Relaxed surfaces of NiBiSe (Pmn21)

Miller indices refer to the conventional cell with roughly a = 3.9 Å, b = 5.2 Å, c = 6.2 Å. A slab's termination, or an adsorbate's site, needn't be the most stable one. Unless it was free, the lattice is the bulk crystal's, which may come from another functional.

A (010) slab (6 Bi, 6 Ni and 6 Se atoms), relaxed in r2SCAN+rVV10 with the first 6 atoms held:
18
Lattice="3.8436 0 0 0 6.2117 0 0 0 28.5568" pbc="T T F"
Bi 0 3.887 12.375
Bi 1.922 0.781 12.649
Ni 1.922 3.054 13.988
Se 1.922 5.296 14.906
Se 0 2.19 15.264
Ni 0 6.16 16.181
Bi 0 3.474 7.168
Bi 1.922 0.91 7.379
Ni 1.922 3.015 8.953
Se 1.922 5.317 9.702
Se 0 2.173 10.164
Ni 0 6.135 11.019
Bi 0 3.968 17.624
Bi 1.922 0.883 17.764
Ni 1.922 3.055 19.156
Ni 0 6.166 19.396
Se 1.922 5.14 20.177
Se 0 2.1 20.273

A (110) slab (8 Bi, 8 Ni and 8 Se atoms, net moment 3.2 μB), relaxed in r2SCAN+rVV10:
24
Lattice="6.2117 0 0 0 6.4225 0 0 0 25.074" pbc="T T F"
Bi 5.426 1.235 7.2
Se 4.092 4.391 7.345
Ni 6.205 3.612 8.009
Ni 3.253 0.052 8.176
Bi 2.357 2.538 8.508
Se 0.919 5.818 8.479
Se 4.02 0.122 10.416
Bi 5.391 3.326 10.385
Ni 0.038 5.782 10.863
Ni 3.122 2.274 11.104
Se 0.905 1.525 11.665
Bi 2.297 4.71 11.677
Se 4.011 2.404 13.409
Bi 5.403 5.641 13.397
Ni 0.016 1.655 13.97
Ni 3.144 4.569 14.211
Bi 2.286 0.602 14.689
Se 0.914 3.806 14.658
Bi 5.463 1.391 16.566
Se 4.025 4.533 16.595
Ni 0.147 3.877 16.898
Ni 3.099 0.317 17.065
Se 0.986 5.961 17.729
Bi 2.32 2.693 17.874

A (012) slab (16 Bi, 16 Ni and 16 Se atoms, net moment 3 μB), relaxed in r2SCAN+rVV10 with the first 22 atoms held:
48
Lattice="7.6873 0 0 0 12.0203 0 0 0 25.096" pbc="T T F"
Bi 0 7.492 11.002
Bi 3.844 7.492 11.002
Ni 0 11.925 11.022
Ni 3.844 11.925 11.022
Bi 1.922 1.716 11.143
Bi 5.765 1.716 11.143
Se 1.922 10.386 11.103
Se 5.765 10.386 11.103
Se 0 4.683 11.288
Se 3.844 4.683 11.288
Ni 1.922 8.442 12.548
Ni 5.765 8.442 12.548
Ni 0 4.31 13.681
Ni 3.844 4.31 13.681
Bi 0 11.897 13.661
Bi 3.844 11.897 13.661
Se 1.922 2.771 13.762
Se 5.765 2.771 13.762
Bi 1.922 6.121 13.802
Bi 5.765 6.121 13.802
Se 0 9.088 13.947
Se 3.844 9.088 13.947
Bi 1.922 9.144 8.128
Bi 0.005 3.217 8.3
Bi 3.839 3.217 8.3
Se 5.765 6.075 8.314
Se 1.922 6.023 8.352
Bi 5.765 9.23 8.4
Ni 3.846 7.433 8.522
Ni 7.685 7.433 8.522
Se 3.961 0.413 8.624
Se 7.57 0.413 8.624
Ni 1.922 11.614 9.19
Ni 1.922 4.039 9.927
Ni 5.765 4.048 9.916
Ni 5.765 0.793 15.137
Ni 1.922 0.778 15.177
Ni 3.852 8.759 16.196
Ni 7.679 8.759 16.196
Bi 0.081 4.162 16.313
Bi 3.763 4.162 16.313
Ni 5.765 5.693 16.323
Se 1.922 7.305 16.429
Se 3.873 1.372 16.555
Se 7.658 1.372 16.555
Bi 1.922 10.507 16.628
Bi 5.765 10.626 16.721
Se 5.765 7.717 17.202

A (001) slab (4 Bi, 4 Ni and 4 Se atoms, net moment 1.5 μB), relaxed in r2SCAN+rVV10 with the first 6 atoms held:
12
Lattice="3.8436 0 0 0 5.1454 0 0 0 25.4741" pbc="T T F"
Bi 1.922 0.137 10.336
Ni 0 3.669 11.168
Se 1.922 2.394 12.032
Bi 0 5.009 13.442
Ni 1.922 1.476 14.274
Se 0 2.752 15.138
Bi 0 0.159 7.14
Ni 1.922 1.572 8.227
Se 0 2.92 8.756
Bi 1.922 0.273 16.715
Ni 0 3.639 17.324
Se 1.922 2.582 18.281
